Relaxed structures from a DFT study of these cases:
- Re (P63/mmc)
- pseudomorphic Re on Zr(0001)

They can include metastable forms and reference structures, such as a clean host or a free molecule. Learned potentials proposed many of the starting structures, and made any amorphous part.

Whole layers (ReZr8, net moment 1 μB), relaxed in r2SCAN+rVV10 with the first 2 atoms held:
9
Lattice="3.2337 0 0 1.6168 2.8005 0 0 0 40" pbc="T T F"
Zr 0 0 2
Zr 3.234 1.867 4.569
Zr 3.233 0.001 7.175
Zr 3.233 1.867 9.74
Zr 4.849 2.8 12.303
Zr 3.231 1.864 14.895
Zr 4.848 2.797 17.389
Zr 3.232 1.868 20.243
Re 3.232 0.001 22.062

Whole layers (ReZr8, net moment 1 μB), relaxed in r2SCAN+rVV10 with the first 2 atoms held:
9
Lattice="3.2337 0 0 1.6168 2.8005 0 0 0 40" pbc="T T F"
Zr 0 0 2
Zr 3.234 1.867 4.569
Zr 4.841 2.8 7.175
Zr 3.217 1.866 9.738
Zr 4.828 2.8 12.301
Zr 3.207 1.867 14.89
Zr 3.206 0 17.391
Zr 3.209 1.869 20.225
Re 1.593 0.936 22.05

Whole layers (ReZr8), relaxed in PBEsol with the first 2 atoms held:
9
Lattice="3.1849 0 0 1.5924 2.7582 0 0 0 39.3964" pbc="T T F"
Zr 0 0 1.97
Zr 3.185 1.839 4.5
Zr 3.178 0.001 7.086
Zr 3.172 1.84 9.651
Zr 3.168 0.002 12.202
Zr 3.165 1.841 14.77
Zr 3.165 0.003 17.27
Zr 3.165 1.842 20.023
Re 1.573 0.923 21.856

Whole layers (ReZr8), relaxed in rev-vdW-DF2 with the first 2 atoms held:
9
Lattice="3.2066 0 0 1.6033 2.777 0 0 0 39.6648" pbc="T T F"
Zr 0 0 1.983
Zr 3.207 1.851 4.531
Zr 4.807 2.776 7.133
Zr 3.2 1.85 9.713
Zr 4.802 2.775 12.28
Zr 3.198 1.849 14.863
Zr 4.804 2.773 17.378
Zr 3.201 1.847 20.15
Re 1.598 0.921 21.993

Whole layers (ReZr8, net moment 0.2 μB), relaxed in RPBE with the first 2 atoms held:
9
Lattice="3.2599 0 0 1.63 2.8232 0 0 0 40.324" pbc="T T F"
Zr 0 0 2.016
Zr 3.26 1.882 4.606
Zr 1.631 2.822 7.242
Zr 3.263 1.881 9.846
Zr 1.633 2.822 12.442
Zr 3.26 1.885 15.064
Zr 3.261 0.003 17.596
Zr 3.266 1.885 20.462
Re 1.636 0.944 22.304

Whole layers (Re2Zr8, net moment 1 μB), relaxed in r2SCAN+rVV10 with the first 2 atoms held:
10
Lattice="3.2337 0 0 1.6168 2.8005 0 0 0 40" pbc="T T F"
Zr 0 0 2
Zr 3.234 1.867 4.569
Zr 3.233 0 7.169
Zr 3.232 1.867 9.741
Zr 3.232 0 12.302
Zr 3.232 1.867 14.862
Zr 3.232 0.001 17.457
Zr 3.232 1.868 20.008
Re 1.617 0.935 22.321
Re 3.234 1.868 23.867

Whole layers (Re2Zr8, net moment 1 μB), relaxed in r2SCAN+rVV10 with the first 2 atoms held:
10
Lattice="3.2337 0 0 1.6168 2.8005 0 0 0 40" pbc="T T F"
Zr 0 0 2
Zr 3.234 1.867 4.569
Zr 1.617 2.8 7.169
Zr 3.234 1.865 9.743
Zr 1.616 2.798 12.3
Zr 3.233 1.864 14.871
Zr 1.616 2.798 17.449
Zr 3.232 1.864 20.014
Re 1.614 0.931 22.363
Re 4.848 2.798 23.959

Whole layers (Re2Zr8), relaxed in PBEsol with the first 2 atoms held:
10
Lattice="3.1849 0 0 1.5924 2.7582 0 0 0 39.3964" pbc="T T F"
Zr 0 0 1.97
Zr 3.185 1.839 4.5
Zr 3.182 0.001 7.084
Zr 3.179 1.841 9.657
Zr 3.179 0.003 12.199
Zr 3.178 1.842 14.756
Zr 3.176 0.004 17.332
Zr 3.176 1.843 19.878
Re 1.583 0.924 22.191
Re 3.176 1.843 23.817

Whole layers (Re2Zr8), relaxed in rev-vdW-DF2 with the first 2 atoms held:
10
Lattice="3.2066 0 0 1.6033 2.777 0 0 0 39.6648" pbc="T T F"
Zr 0 0 1.983
Zr 3.207 1.851 4.531
Zr 1.608 2.775 7.129
Zr 3.215 1.846 9.718
Zr 1.615 2.77 12.275
Zr 3.223 1.843 14.847
Zr 1.624 2.766 17.439
Zr 3.232 1.838 19.997
Re 1.633 0.909 22.323
Re 3.237 1.835 23.946

Whole layers (Re2Zr8, net moment 0.3 μB), relaxed in RPBE with the first 2 atoms held:
10
Lattice="3.2599 0 0 1.63 2.8232 0 0 0 40.324" pbc="T T F"
Zr 0 0 2.016
Zr 3.26 1.882 4.606
Zr 0 0 7.237
Zr 3.26 1.882 9.849
Zr 0 0 12.442
Zr 3.26 1.882 15.041
Zr 0 0 17.669
Zr 3.26 1.882 20.25
Re 1.63 0.941 22.61
Re 3.26 1.882 24.183

Whole layers (Re3Zr8, net moment 1 μB), relaxed in r2SCAN+rVV10 with the first 2 atoms held:
11
Lattice="3.2337 0 0 1.6168 2.8005 0 0 0 40" pbc="T T F"
Zr 0 0 2
Zr 3.234 1.867 4.569
Zr 3.232 0.001 7.169
Zr 3.231 1.869 9.74
Zr 3.229 0.003 12.302
Zr 3.229 1.871 14.869
Zr 3.229 0.004 17.437
Zr 3.23 1.87 20.075
Re 1.614 0.937 22.105
Re 3.231 1.87 24.06
Re 3.231 0.003 25.663

Whole layers (Re3Zr8, net moment 1 μB), relaxed in r2SCAN+rVV10 with the first 2 atoms held:
11
Lattice="3.2337 0 0 1.6168 2.8005 0 0 0 40" pbc="T T F"
Zr 0 0 2
Zr 3.234 1.867 4.569
Zr 3.235 0.004 7.168
Zr 3.237 1.874 9.741
Zr 3.237 0.007 12.301
Zr 3.237 1.874 14.867
Zr 3.238 0.009 17.439
Zr 3.236 1.875 20.032
Re 1.619 0.941 22.104
Re 3.236 1.875 24.026
Re 1.619 0.941 25.615

Whole layers (Re3Zr8), relaxed in PBEsol with the first 2 atoms held:
11
Lattice="3.1849 0 0 1.5924 2.7582 0 0 0 39.3964" pbc="T T F"
Zr 0 0 1.97
Zr 3.185 1.839 4.5
Zr 3.184 0.004 7.084
Zr 3.183 1.847 9.658
Zr 3.183 0.011 12.203
Zr 3.182 1.853 14.762
Zr 3.182 0.016 17.324
Zr 3.181 1.855 19.887
Re 1.588 0.936 21.982
Re 3.181 1.855 23.94
Re 1.588 0.936 25.613

Whole layers (Re3Zr8), relaxed in rev-vdW-DF2 with the first 2 atoms held:
11
Lattice="3.2066 0 0 1.6033 2.777 0 0 0 39.6648" pbc="T T F"
Zr 0 0 1.983
Zr 3.207 1.851 4.531
Zr 3.206 0.001 7.129
Zr 3.206 1.854 9.717
Zr 3.206 0.003 12.277
Zr 3.207 1.855 14.85
Zr 3.207 0.004 17.429
Zr 3.206 1.856 20.006
Re 1.603 0.93 22.111
Re 3.206 1.856 24.079
Re 1.603 0.93 25.747

Whole layers (Re3Zr8, net moment 0.3 μB), relaxed in RPBE with the first 2 atoms held:
11
Lattice="3.2599 0 0 1.63 2.8232 0 0 0 40.324" pbc="T T F"
Zr 0 0 2.016
Zr 3.26 1.882 4.606
Zr 0 0 7.24
Zr 3.26 1.882 9.853
Zr 0 0 12.448
Zr 3.26 1.882 15.052
Zr 1.63 2.823 17.661
Zr 3.259 1.88 20.29
Re 1.629 0.939 22.39
Re 3.259 1.88 24.358
Re 1.629 0.939 25.978

Whole layers (ReZr8, net moment 2.1 μB), relaxed in r2SCAN+rVV10 with the first 2 atoms held:
9
Lattice="3.2337 0 0 1.6168 2.8005 0 0 0 40" pbc="T T F"
Zr 0 0 2
Zr 3.234 1.867 4.569
Zr 3.232 0.001 7.166
Zr 3.231 1.87 9.74
Zr 3.23 0.004 12.305
Zr 3.229 1.873 14.854
Zr 3.229 0.007 17.522
Re 3.229 1.874 19.569
Zr 3.229 0.007 21.52

Whole layers (ReZr8, net moment 2.2 μB), relaxed in r2SCAN+rVV10 with the first 2 atoms held:
9
Lattice="3.2337 0 0 1.6168 2.8005 0 0 0 40" pbc="T T F"
Zr 0 0 2
Zr 3.234 1.867 4.569
Zr 0 0 7.167
Zr 3.234 1.867 9.737
Zr 3.233 0 12.295
Zr 3.233 1.867 14.85
Zr 3.233 0 17.488
Re 3.234 1.866 19.532
Zr 1.617 0.933 21.488

Whole layers (ReZr8, net moment 0.8 μB), relaxed in PBEsol with the first 2 atoms held:
9
Lattice="3.1849 0 0 1.5924 2.7582 0 0 0 39.3964" pbc="T T F"
Zr 0 0 1.97
Zr 3.185 1.839 4.5
Zr 3.185 0 7.082
Zr 3.184 1.839 9.655
Zr 3.184 0.001 12.198
Zr 3.184 1.839 14.749
Zr 3.184 0.001 17.373
Re 3.184 1.839 19.425
Zr 1.591 0.92 21.38

Whole layers (ReZr8, net moment 0.8 μB), relaxed in rev-vdW-DF2 with the first 2 atoms held:
9
Lattice="3.2066 0 0 1.6033 2.777 0 0 0 39.6648" pbc="T T F"
Zr 0 0 1.983
Zr 3.207 1.851 4.531
Zr 1.605 2.776 7.127
Zr 3.21 1.85 9.716
Zr 1.608 2.775 12.272
Zr 3.212 1.848 14.842
Zr 1.609 2.774 17.473
Re 3.213 1.848 19.539
Zr 1.61 0.922 21.505

Whole layers (ReZr8, net moment 1.3 μB), relaxed in RPBE with the first 2 atoms held:
9
Lattice="3.2599 0 0 1.63 2.8232 0 0 0 40.324" pbc="T T F"
Zr 0 0 2.016
Zr 3.26 1.882 4.606
Zr 1.633 2.822 7.235
Zr 3.265 1.88 9.847
Zr 1.637 2.82 12.44
Zr 3.268 1.879 15.03
Zr 1.64 2.819 17.712
Re 3.27 1.878 19.783
Zr 1.641 0.936 21.756
